Relaxed surfaces of Ni2O3 (R-3c)

Miller indices refer to the conventional cell with roughly a = 5.0 Å, c = 13.4 Å. A slab's termination, or an adsorbate's site, needn't be the most stable one. Unless it was free, the lattice is the bulk crystal's, which may come from another functional.

A (01-12) slab with CO2H added as an adsorbate (CHNi24O38, net moment 25 μB), relaxed in r2SCAN with the first 32 atoms held:
64
Lattice="4.8423 5.2006 0 -4.8423 5.2006 0 0 0 23.2062" pbc="T T F"
O 0.742 3.362 5.816
O -3.163 5.963 5.816
O 1.679 5.963 5.816
O 0.742 8.563 5.816
Ni 0.06 1.612 6.173
Ni -2.482 4.212 6.173
Ni 2.361 4.212 6.173
Ni 0.06 6.813 6.173
O -1.484 2.679 6.732
O -0.938 5.279 6.732
O 3.905 5.279 6.732
O -1.484 7.879 6.732
Ni 0.01 3.795 7.492
Ni -2.431 6.395 7.492
Ni 2.412 6.395 7.492
Ni 0.01 8.996 7.492
O 0.754 2.086 7.969
O -3.175 4.687 7.969
O 1.667 4.687 7.969
O 0.754 7.287 7.969
O -0.747 3.793 9.257
O -1.674 6.393 9.257
O 3.168 6.393 9.257
O -0.747 8.993 9.257
Ni -0.002 2.029 9.683
Ni -2.419 4.629 9.683
Ni 2.423 4.629 9.683
Ni -0.002 7.229 9.683
O 1.479 3.119 10.353
O -3.9 5.72 10.353
O 0.942 5.72 10.353
O 1.479 8.32 10.353
Ni -2.424 6.807 11.035
Ni 2.407 6.787 11.014
Ni -0.006 9.414 11.03
Ni 0.004 4.217 11.072
O -0.781 2.426 11.371
O -0.749 7.636 11.439
O 3.153 5.045 11.468
O -1.686 5.056 11.459
O 0.775 9.337 12.735
O 0.815 4.121 12.84
O -3.181 6.73 12.789
O 1.7 6.731 12.753
Ni -0.027 2.354 13.137
Ni -2.449 5.03 13.211
Ni 0.01 7.598 13.197
Ni 2.409 5.049 13.26
O -1.483 3.545 13.915
O -0.966 6.114 13.91
O 3.898 6.067 13.961
O -1.508 8.764 13.99
Ni 0.006 4.646 14.546
Ni 0.04 9.744 14.526
Ni -2.481 7.174 14.601
Ni 2.407 7.239 14.619
O -3.194 5.374 14.896
O 1.66 5.475 14.915
O 0.702 8.038 14.896
O 0.697 2.899 15.398
C -0.013 2.345 16.341
O -1.242 2.271 16.402
O 0.751 1.842 17.319
H 0.156 1.401 17.941

A (01-12) slab with CO2H added as an adsorbate (CHNi24O38, net moment 25 μB), relaxed in r2SCAN with the first 32 atoms held:
64
Lattice="4.8423 5.2006 0 -4.8423 5.2006 0 0 0 23.2062" pbc="T T F"
O 0.742 3.362 5.816
O -3.163 5.963 5.816
O 1.679 5.963 5.816
O 0.742 8.563 5.816
Ni 0.06 1.612 6.173
Ni -2.482 4.212 6.173
Ni 2.361 4.212 6.173
Ni 0.06 6.813 6.173
O -1.484 2.679 6.732
O -0.938 5.279 6.732
O 3.905 5.279 6.732
O -1.484 7.879 6.732
Ni 0.01 3.795 7.492
Ni -2.431 6.395 7.492
Ni 2.412 6.395 7.492
Ni 0.01 8.996 7.492
O 0.754 2.086 7.969
O -3.175 4.687 7.969
O 1.667 4.687 7.969
O 0.754 7.287 7.969
O -0.747 3.793 9.257
O -1.674 6.393 9.257
O 3.168 6.393 9.257
O -0.747 8.993 9.257
Ni -0.002 2.029 9.683
Ni -2.419 4.629 9.683
Ni 2.423 4.629 9.683
Ni -0.002 7.229 9.683
O 1.479 3.119 10.353
O -3.9 5.72 10.353
O 0.942 5.72 10.353
O 1.479 8.32 10.353
Ni -2.422 6.815 11.05
Ni 2.42 6.794 11.014
Ni 0.001 9.408 11.021
Ni 0.008 4.205 11.053
O -0.764 2.435 11.383
O -0.738 7.648 11.445
O -1.673 5.04 11.454
O 3.17 5.027 11.451
O 1.69 6.717 12.729
O 0.77 9.33 12.733
O 0.758 4.132 12.816
O -3.192 6.756 12.805
Ni -0.004 2.399 13.174
Ni -2.416 5 13.206
Ni 2.427 5.014 13.241
Ni 0.028 7.619 13.193
O -0.941 6.142 13.904
O -1.448 3.474 13.957
O 3.945 6.129 13.999
O -1.461 8.739 14.004
Ni 2.391 7.194 14.522
Ni 0.092 9.772 14.542
Ni 0.04 4.671 14.619
Ni -2.39 7.128 14.599
O -3.114 5.381 14.906
O 1.728 5.506 14.911
O 0.764 8.02 14.876
O 0.975 2.934 15.376
C 0.569 3.234 16.563
O -0.197 4.185 16.746
O 1.031 2.461 17.546
H 0.664 2.806 18.37

A (01-12) slab with CO2H added as an adsorbate (CHNi24O38, net moment 25 μB), relaxed in r2SCAN with the first 32 atoms held:
64
Lattice="4.8423 5.2006 0 -4.8423 5.2006 0 0 0 23.2062" pbc="T T F"
O 0.742 3.362 5.816
O -3.163 5.963 5.816
O 1.679 5.963 5.816
O 0.742 8.563 5.816
Ni 0.06 1.612 6.173
Ni -2.482 4.212 6.173
Ni 2.361 4.212 6.173
Ni 0.06 6.813 6.173
O -1.484 2.679 6.732
O -0.938 5.279 6.732
O 3.905 5.279 6.732
O -1.484 7.879 6.732
Ni 0.01 3.795 7.492
Ni -2.431 6.395 7.492
Ni 2.412 6.395 7.492
Ni 0.01 8.996 7.492
O 0.754 2.086 7.969
O -3.175 4.687 7.969
O 1.667 4.687 7.969
O 0.754 7.287 7.969
O -0.747 3.793 9.257
O -1.674 6.393 9.257
O 3.168 6.393 9.257
O -0.747 8.993 9.257
Ni -0.002 2.029 9.683
Ni -2.419 4.629 9.683
Ni 2.423 4.629 9.683
Ni -0.002 7.229 9.683
O 1.479 3.119 10.353
O -3.9 5.72 10.353
O 0.942 5.72 10.353
O 1.479 8.32 10.353
Ni -2.431 6.8 11.032
Ni 2.413 6.791 11.008
Ni -0.006 9.415 11.028
Ni 0.004 4.217 11.078
O -0.778 2.431 11.381
O -0.761 7.633 11.43
O 3.155 5.041 11.466
O -1.689 5.052 11.463
O 1.678 6.718 12.727
O 0.771 9.347 12.737
O -3.159 6.739 12.792
O 0.805 4.109 12.859
Ni -0.012 2.358 13.152
Ni -2.444 5.026 13.219
Ni -0.014 7.6 13.179
Ni 2.41 5.039 13.251
O -0.969 6.09 13.884
O -1.482 3.515 13.967
O 3.89 6.111 13.998
O -1.501 8.77 13.97
Ni 2.351 7.224 14.527
Ni 0.038 9.752 14.531
Ni 0.015 4.674 14.592
Ni -2.468 7.179 14.63
O -3.202 5.376 14.888
O 1.67 5.524 14.92
O 0.711 8.026 14.877
O 0.759 3.098 15.59
C 1.563 3.114 16.611
O -2.224 7.668 16.589
H 0.393 4.249 17.552
O 1.236 3.801 17.696

A (01-12) slab with CO2H added as an adsorbate (CHNi24O38, net moment 23 μB), relaxed in r2SCAN with the first 32 atoms held:
64
Lattice="4.8423 5.2006 0 -4.8423 5.2006 0 0 0 23.2062" pbc="T T F"
O 0.742 3.362 5.816
O -3.163 5.963 5.816
O 1.679 5.963 5.816
O 0.742 8.563 5.816
Ni 0.06 1.612 6.173
Ni -2.482 4.212 6.173
Ni 2.361 4.212 6.173
Ni 0.06 6.813 6.173
O -1.484 2.679 6.732
O -0.938 5.279 6.732
O 3.905 5.279 6.732
O -1.484 7.879 6.732
Ni 0.01 3.795 7.492
Ni -2.431 6.395 7.492
Ni 2.412 6.395 7.492
Ni 0.01 8.996 7.492
O 0.754 2.086 7.969
O -3.175 4.687 7.969
O 1.667 4.687 7.969
O 0.754 7.287 7.969
O -0.747 3.793 9.257
O -1.674 6.393 9.257
O 3.168 6.393 9.257
O -0.747 8.993 9.257
Ni -0.002 2.029 9.683
Ni -2.419 4.629 9.683
Ni 2.423 4.629 9.683
Ni -0.002 7.229 9.683
O 1.479 3.119 10.353
O -3.9 5.72 10.353
O 0.942 5.72 10.353
O 1.479 8.32 10.353
Ni 0.011 4.197 11.031
Ni 2.433 6.813 11.027
Ni 0.003 9.406 11.01
Ni -2.42 6.825 11.052
O -1.664 5.027 11.428
O 3.173 5.027 11.435
O -0.731 7.657 11.438
O -0.727 2.456 11.469
O 1.669 6.734 12.727
O 0.764 9.337 12.716
O 0.713 4.164 12.788
O -3.173 6.823 12.826
Ni -2.409 4.983 13.173
Ni 2.415 5.006 13.203
Ni 0.02 7.63 13.185
Ni 0.028 2.467 13.254
O -0.951 6.146 13.868
O 3.942 6.144 13.949
O -1.465 8.715 13.944
O -1.452 3.471 13.967
Ni 2.399 7.182 14.509
Ni 0.074 9.789 14.52
Ni -2.436 7.121 14.554
Ni 0.036 4.68 14.669
O 0.786 2.792 14.898
O -3.131 5.384 14.857
O 1.753 5.478 14.875
O 0.769 8.021 14.852
O -1.803 7.175 16.321
O -0.572 5.232 16.471
C -1.124 6.264 16.893
H -1.029 6.453 17.975
